Relaxed point defects in Al2SiO5 (P-1)

Each is one defect in a periodic cell, named by the atoms that it adds and removes. Nearby atoms may have rearranged, and its site needn't be the most stable one. Unless it was free, the lattice is the bulk crystal's, which may come from another functional.

One interstitial O atom (Al24O61Si12, charge -2), loosely relaxed in r2SCAN:
97
Lattice="5.5683 -2.2045 -7.5353 6.9454 6.9929 -0.0011 4.2025 -4.787 7.5352" pbc="T T T"
O 11.67 3.45 -6.407
O 10.328 1.842 -5.375
Al 9.04 0.571 -5.252
Al 6.249 0.734 -5.318
O 7.548 -0.592 -5.157
Si 10.501 3.53 -5.187
O 4.961 -0.534 -4.777
Al 6.253 -2.058 -4.638
O 7.785 -3.091 -4.093
O 9.176 3.906 -4.146
O 11.739 3.86 -4.093
O 8.977 0.864 -3.412
O 6.339 1 -3.372
O 11.912 1.021 -3.395
Al 4.919 -0.158 -2.922
Al 10.509 -0.146 -2.926
O 6.215 -1.615 -2.787
O 11.76 -1.641 -2.777
Si 7.699 1.285 -2.518
Si 13.251 1.344 -2.528
O 9.205 -1.554 -2.369
O 3.633 -1.506 -2.369
Al 4.889 -2.888 -2.257
Al 7.681 -2.727 -2.274
Al 9.046 4.278 -2.298
Al 10.476 -2.918 -2.224
O 7.719 2.873 -2.174
O 13.268 2.944 -2.104
O 4.824 2.988 -1.788
O 10.407 3.028 -1.75
O 9.042 -4.002 -1.734
O 4.801 0.439 -1.169
O 10.338 0.449 -1.171
O 13.237 0.526 -1.153
O 7.769 0.441 -1.11
O 2.247 0.483 -1.106
O 6.552 4.636 -0.704
Al 3.531 -0.97 -0.611
Al 9.132 -0.951 -0.632
Si 9.019 -5.078 -0.486
O 7.618 -2.119 -0.49
O 13.188 -2.133 -0.472
Si 4.834 1.945 -0.518
Si 10.371 1.959 -0.512
O 8.987 4.907 -0.477
O 10.558 -2.154 -0.428
O 5.001 -2.144 -0.434
Al 14.87 -1.112 -0.416
O 10.359 -4.841 0.405
O 6.157 2.15 0.395
O 11.689 2.221 0.394
O 7.723 -4.849 0.474
Si 6.317 -1.916 0.478
Si 11.882 -1.874 0.493
Al 13.069 1.023 0.55
O 9.088 2.113 0.473
O 3.55 2.164 0.472
Si 7.585 5.107 0.522
Al 2.092 1.015 0.627
Al 7.585 0.971 0.622
O 3.556 -0.399 1.11
O 6.364 -0.419 1.147
O 8.896 -0.441 1.091
O 11.672 -0.375 1.121
O 14.017 -0.354 1.081
O 1.136 -0.388 1.185
O 6.299 -2.979 1.733
O 11.862 -2.962 1.735
O 7.728 3.943 1.738
O 3.467 -2.865 2.076
O 9.019 -2.889 2.063
Al 6.242 2.95 2.22
Al 7.648 -4.26 2.25
O 13.046 1.608 2.345
Al 9.034 2.758 2.263
Al 11.798 2.95 2.255
O 7.509 1.541 2.373
Si 3.482 -1.271 2.487
Si 9.005 -1.294 2.484
O 4.97 1.643 2.781
O 10.505 1.696 2.778
Al 6.224 0.176 2.911
Al 11.86 0.151 2.871
O 10.353 -0.989 3.335
O 4.823 -0.996 3.38
O 7.734 -0.902 3.426
O 7.603 -3.862 4.084
O 8.985 3.145 4.112
O 4.965 -3.783 4.206
Al 10.458 2.017 4.636
O 11.779 0.561 4.662
Si 6.333 -3.466 5.031
Al 10.49 -0.747 5.199
O 9.196 0.669 5.186
Al 7.701 -0.482 5.28
O 6.326 -1.873 5.451
O 10.349 2.597 6.425

One interstitial O atom (Al24O61Si12), loosely relaxed in r2SCAN:
97
Lattice="5.5683 -2.2045 -7.5353 6.9454 6.9929 -0.0011 4.2025 -4.787 7.5352" pbc="T T T"
O 6.373 -2.624 -6.384
O 10.43 1.89 -5.476
Al 9.055 0.536 -5.263
Al 6.268 0.708 -5.324
O 7.529 -0.665 -5.16
Si 10.43 3.483 -5.06
O 4.972 -0.551 -4.765
Al 6.237 -2.041 -4.623
O 11.768 3.785 -4.188
O 7.737 -3.127 -4.114
O 9.15 3.881 -4.13
O 6.408 0.913 -3.365
O 9.018 0.932 -3.427
O 11.946 0.995 -3.368
Al 4.945 -0.166 -2.922
Al 10.516 -0.152 -2.911
O 6.187 -1.672 -2.785
O 11.756 -1.651 -2.783
Si 7.726 1.289 -2.497
Si 13.299 1.31 -2.526
O 3.63 -1.555 -2.391
O 9.204 -1.546 -2.38
Al 7.685 -2.741 -2.277
Al 9.066 4.218 -2.284
Al 4.909 -2.927 -2.241
Al 10.477 -2.91 -2.23
O 13.276 2.895 -2.088
O 7.725 2.877 -2.034
Al 6.283 4.062 -2.046
O 9.055 -3.988 -1.75
O 10.429 2.996 -1.75
O 4.796 3.024 -1.623
O 4.803 0.413 -1.155
O 10.376 0.424 -1.151
O 2.238 0.441 -1.113
O 7.801 0.431 -1.107
O 13.399 0.455 -1.133
Al 3.556 -0.968 -0.643
Al 9.115 -0.961 -0.635
Al 14.692 -0.94 -0.633
Si 9.056 -5.065 -0.507
O 7.602 -2.127 -0.507
O 13.196 -2.104 -0.506
Si 4.83 1.897 -0.452
Si 10.42 1.928 -0.494
O 8.985 4.87 -0.509
O 4.977 -2.162 -0.42
O 10.561 -2.132 -0.391
O 6.371 4.856 -0.369
O 10.388 -4.848 0.391
O 6.184 2.148 0.407
O 11.761 2.173 0.391
O 7.758 -4.862 0.463
Si 6.313 -1.916 0.471
Si 11.916 -1.909 0.482
O 3.546 2.082 0.521
O 9.131 2.115 0.487
Si 7.724 5.071 0.505
Al 7.602 0.949 0.625
Al 2.042 0.953 0.628
Al 13.21 1.003 0.578
O 3.358 -0.459 1.093
O 8.828 -0.454 1.076
O 6.306 -0.409 1.126
O 12.038 -0.374 1.069
O 14.56 -0.424 1.095
O 6.326 -2.985 1.726
O 11.918 -3.022 1.705
O 7.712 3.991 1.74
O 9.022 -2.93 2.009
O 3.477 -2.895 2.068
Al 6.275 2.922 2.229
Al 11.845 2.953 2.218
Al 7.701 -4.242 2.252
Al 9.067 2.73 2.257
O 7.536 1.555 2.37
O 13.141 1.583 2.353
Si 3.452 -1.303 2.496
Si 8.963 -1.343 2.47
O 10.64 -1.002 2.685
O 4.979 1.667 2.781
O 10.579 1.668 2.768
Al 6.204 0.168 2.896
Al 11.953 0.251 2.868
O 4.794 -0.988 3.356
O 7.676 -0.89 3.38
O 9.959 -1.513 3.915
O 7.648 -3.852 4.102
O 9.015 3.116 4.09
O 5.015 -3.819 4.173
Al 10.511 2.028 4.607
O 11.73 0.47 4.709
Si 6.358 -3.477 5.03
O 9.225 0.655 5.171
Al 7.688 -0.528 5.252
O 6.322 -1.885 5.45
O 10.395 2.625 6.367

One interstitial O atom (Al24O61Si12, charge +2), loosely relaxed in r2SCAN:
97
Lattice="5.5683 -2.2045 -7.5353 6.9454 6.9929 -0.0011 4.2025 -4.787 7.5352" pbc="T T T"
O 6.337 -2.613 -6.383
Al 6.255 0.724 -5.315
O 10.373 1.956 -5.272
O 7.537 -0.647 -5.169
Al 9.042 0.555 -5.242
Si 10.375 3.564 -4.997
O 4.967 -0.542 -4.775
O 10.569 -0.471 -4.769
Al 6.233 -2.018 -4.599
O 11.743 3.829 -4.162
O 7.73 -3.106 -4.102
O 9.08 3.936 -4.101
O 8.979 0.888 -3.405
O 6.341 0.989 -3.36
O 11.925 1.017 -3.236
Al 4.907 -0.193 -2.955
Al 10.466 -0.173 -2.873
O 6.178 -1.646 -2.77
O 11.749 -1.639 -2.792
Si 7.692 1.278 -2.5
O 3.6 -1.564 -2.376
O 9.201 -1.562 -2.375
Si 13.308 1.339 -2.446
Al 7.673 -2.734 -2.258
Al 9.034 4.241 -2.273
Al 4.89 -2.912 -2.212
Al 10.46 -2.935 -2.232
O 7.666 2.889 -2.122
O 13.268 2.92 -2.048
O 9.034 -4.018 -1.742
O 10.395 3.004 -1.737
O 4.767 0.368 -1.203
O 7.799 0.437 -1.096
O 10.354 0.423 -1.124
O 2.225 0.451 -1.108
O 13.35 0.457 -1.072
Al 14.558 -0.881 -0.656
Si 4.674 1.88 -0.693
Al 3.549 -0.976 -0.635
Al 9.13 -0.984 -0.633
Si 9.036 -5.077 -0.478
O 7.615 -2.113 -0.48
O 13.183 -2.127 -0.494
Si 10.4 1.938 -0.486
O 8.981 4.862 -0.471
O 10.558 -2.156 -0.404
O 4.975 -2.144 -0.399
O 6.415 4.549 -0.226
O 6.25 2.092 -0.06
O 10.377 -4.842 0.402
O 11.729 2.175 0.413
O 7.734 -4.871 0.487
Si 6.315 -1.904 0.485
Si 11.887 -1.923 0.495
O 3.581 2.117 0.462
O 9.108 2.15 0.504
O 5.859 3.384 0.493
Al 2.032 0.974 0.622
Al 13.152 1.006 0.649
Si 7.858 5.067 0.648
Al 7.711 0.91 0.652
O 14.51 -0.454 1.095
O 3.336 -0.447 1.098
O 6.356 -0.365 1.117
O 8.938 -0.429 1.093
O 11.941 -0.409 1.141
O 6.313 -2.965 1.745
O 11.898 -3 1.737
O 7.766 4.057 1.903
O 3.464 -2.886 2.099
O 9.029 -2.894 2.06
Al 11.832 2.954 2.235
Al 7.672 -4.23 2.257
O 7.452 1.642 2.306
Al 9.081 2.74 2.305
O 13.09 1.578 2.384
Si 3.449 -1.287 2.511
Si 8.992 -1.311 2.468
Al 6.286 3.088 2.526
O 10.536 1.662 2.799
Al 6.192 0.202 2.885
Al 11.807 0.2 2.89
O 4.799 -0.958 3.345
O 10.367 -0.988 3.28
O 7.734 -0.849 3.391
O 7.611 -3.87 4.096
O 4.97 -3.801 4.188
O 8.988 3.084 4.154
Al 10.525 2.035 4.655
O 11.718 0.521 4.785
Si 6.324 -3.485 5.02
Al 10.441 -0.806 5.075
Al 7.639 -0.517 5.235
O 9.243 0.616 5.221
O 6.316 -1.887 5.438
O 8.98 -1.801 5.661
O 10.366 2.568 6.435

One interstitial O atom (Al24O61Si12, charge -1, atomic moments summing to 0.9 μB), loosely relaxed in r2SCAN:
97
Lattice="5.5683 -2.2045 -7.5353 6.9454 6.9929 -0.0011 4.2025 -4.787 7.5352" pbc="T T T"
O 6.374 -2.632 -6.385
O 7.745 1.745 -5.837
O 10.442 1.886 -5.474
Al 9.055 0.532 -5.251
Al 6.269 0.73 -5.317
O 7.519 -0.674 -5.147
Si 10.446 3.485 -5.07
O 4.97 -0.552 -4.759
Al 6.23 -2.034 -4.622
O 11.775 3.781 -4.178
O 9.155 3.878 -4.154
O 7.734 -3.127 -4.109
O 6.424 0.885 -3.362
O 9.026 0.93 -3.419
O 11.951 0.999 -3.363
Al 4.946 -0.159 -2.92
Al 10.521 -0.155 -2.896
O 6.183 -1.671 -2.782
O 11.746 -1.647 -2.771
Si 7.728 1.287 -2.494
Si 13.312 1.32 -2.535
O 3.626 -1.553 -2.396
O 9.199 -1.541 -2.36
Al 7.682 -2.733 -2.272
Al 9.048 4.223 -2.31
Al 4.904 -2.922 -2.238
Al 10.479 -2.898 -2.205
O 13.276 2.903 -2.093
Al 6.25 4.025 -2.101
O 7.727 2.873 -2.041
O 10.424 2.999 -1.755
O 9.056 -3.983 -1.746
O 4.752 3.063 -1.495
O 4.802 0.415 -1.151
O 2.238 0.44 -1.106
O 7.795 0.435 -1.101
O 10.375 0.429 -1.141
O 13.439 0.483 -1.146
Al 3.552 -0.972 -0.646
Al 9.103 -0.963 -0.6
Al 14.684 -0.956 -0.633
Si 9.07 -5.069 -0.513
O 7.584 -2.129 -0.511
O 13.172 -2.086 -0.507
Si 10.421 1.935 -0.494
O 8.982 4.871 -0.524
O 4.974 -2.16 -0.42
O 10.555 -2.117 -0.371
Si 4.827 1.885 -0.413
O 6.38 4.849 -0.4
O 10.397 -4.853 0.389
O 6.19 2.132 0.43
O 11.766 2.196 0.38
O 7.778 -4.844 0.459
Si 6.308 -1.907 0.481
Si 11.904 -1.87 0.519
O 9.132 2.117 0.487
Si 7.715 5.067 0.487
Al 2.038 0.944 0.641
Al 7.603 0.929 0.645
Al 13.249 1.05 0.558
O 3.549 2.037 0.565
O 12.183 -0.322 0.98
O 3.348 -0.475 1.095
O 8.749 -0.468 1.085
O 6.255 -0.4 1.13
O 14.643 -0.422 1.092
O 6.318 -2.98 1.73
O 7.713 3.993 1.73
O 9.019 -2.94 2.008
O 3.48 -2.895 2.07
Al 6.281 2.917 2.233
Al 11.85 2.945 2.223
Al 7.708 -4.218 2.257
O 13.146 1.592 2.345
Al 9.068 2.729 2.252
O 10.672 -0.987 2.379
O 7.54 1.563 2.383
Si 3.45 -1.307 2.503
Si 9.056 -1.337 2.541
Al 11.909 0.201 2.8
O 4.983 1.667 2.798
O 10.573 1.68 2.758
Al 6.211 0.154 2.91
O 4.781 -0.984 3.372
O 7.658 -0.882 3.375
O 9.809 -1.596 4.019
O 7.646 -3.853 4.113
O 9.024 3.131 4.078
O 5.015 -3.828 4.176
Al 10.512 2.005 4.601
O 11.715 0.449 4.667
Si 6.354 -3.478 5.036
Al 7.693 -0.54 5.25
O 9.213 0.666 5.168
O 6.308 -1.889 5.458
O 10.412 2.625 6.358

One interstitial O atom (Al24O61Si12, charge +1, atomic moments summing to 0.9 μB), loosely relaxed in r2SCAN:
97
Lattice="5.5683 -2.2045 -7.5353 6.9454 6.9929 -0.0011 4.2025 -4.787 7.5352" pbc="T T T"
O 6.378 -2.612 -6.375
O 10.421 1.892 -5.471
Al 6.26 0.693 -5.403
Al 9.051 0.545 -5.26
O 7.521 -0.644 -5.156
Si 10.42 3.484 -5.054
O 4.982 -0.526 -4.765
Al 6.24 -2.036 -4.619
O 11.758 3.804 -4.187
O 7.741 -3.12 -4.118
O 9.13 3.871 -4.121
O 9.013 0.935 -3.429
O 6.388 1.025 -3.369
O 11.949 0.996 -3.372
Al 4.91 -0.167 -2.921
Al 10.534 -0.157 -2.923
O 6.192 -1.635 -2.791
Si 7.758 1.317 -2.481
Si 13.302 1.31 -2.528
O 3.628 -1.548 -2.393
O 9.216 -1.548 -2.405
Al 7.691 -2.745 -2.288
Al 9.085 4.228 -2.27
Al 4.914 -2.921 -2.244
Al 10.483 -2.921 -2.25
O 13.28 2.901 -2.098
O 7.753 2.885 -1.985
Al 6.316 4.064 -1.95
O 9.057 -3.993 -1.761
O 10.436 3.001 -1.75
O 4.811 3.025 -1.599
O 4.803 0.414 -1.155
O 10.374 0.43 -1.168
O 2.242 0.44 -1.115
O 7.791 0.426 -1.126
O 13.392 0.447 -1.134
Al 9.115 -0.955 -0.683
Al 3.555 -0.966 -0.636
Al 14.69 -0.936 -0.63
Si 9.048 -5.07 -0.521
O 7.608 -2.126 -0.52
O 13.192 -2.096 -0.5
Si 10.423 1.93 -0.497
O 8.988 4.875 -0.497
O 4.978 -2.162 -0.429
O 10.558 -2.127 -0.41
Si 4.825 1.889 -0.438
O 6.375 4.867 -0.328
O 10.387 -4.851 0.377
O 6.182 2.149 0.412
O 11.762 2.166 0.393
O 7.757 -4.874 0.461
Si 6.313 -1.925 0.456
Si 11.903 -1.897 0.472
O 3.537 2.095 0.526
O 9.13 2.115 0.482
Si 7.739 5.078 0.532
Al 2.05 0.946 0.627
Al 7.599 0.964 0.606
Al 13.199 0.991 0.58
O 8.854 -0.432 1.02
O 3.366 -0.453 1.097
O 6.336 -0.422 1.128
O 11.99 -0.381 1.112
O 14.531 -0.424 1.1
O 6.33 -2.991 1.716
O 11.887 -2.985 1.72
O 7.715 3.989 1.753
O 9.016 -2.93 1.974
O 3.476 -2.9 2.07
Al 7.687 -4.257 2.245
Al 6.274 2.925 2.236
Al 11.844 2.953 2.214
Si 8.881 -1.356 2.341
Al 9.067 2.727 2.258
O 7.539 1.545 2.361
O 13.139 1.575 2.357
Si 3.459 -1.306 2.496
O 10.483 -0.981 2.837
O 10.585 1.647 2.769
O 4.979 1.666 2.777
Al 6.209 0.174 2.89
Al 11.96 0.254 2.885
O 4.809 -0.994 3.347
O 7.736 -0.9 3.378
O 10.043 -1.652 3.971
O 7.649 -3.848 4.093
O 9.017 3.097 4.093
O 5.016 -3.83 4.171
Al 10.513 2.022 4.607
O 6.21 0.542 4.741
O 11.731 0.451 4.725
Si 6.357 -3.481 5.027
O 9.248 0.61 5.167
Al 7.694 -0.537 5.267
O 6.336 -1.887 5.442
O 10.388 2.614 6.365
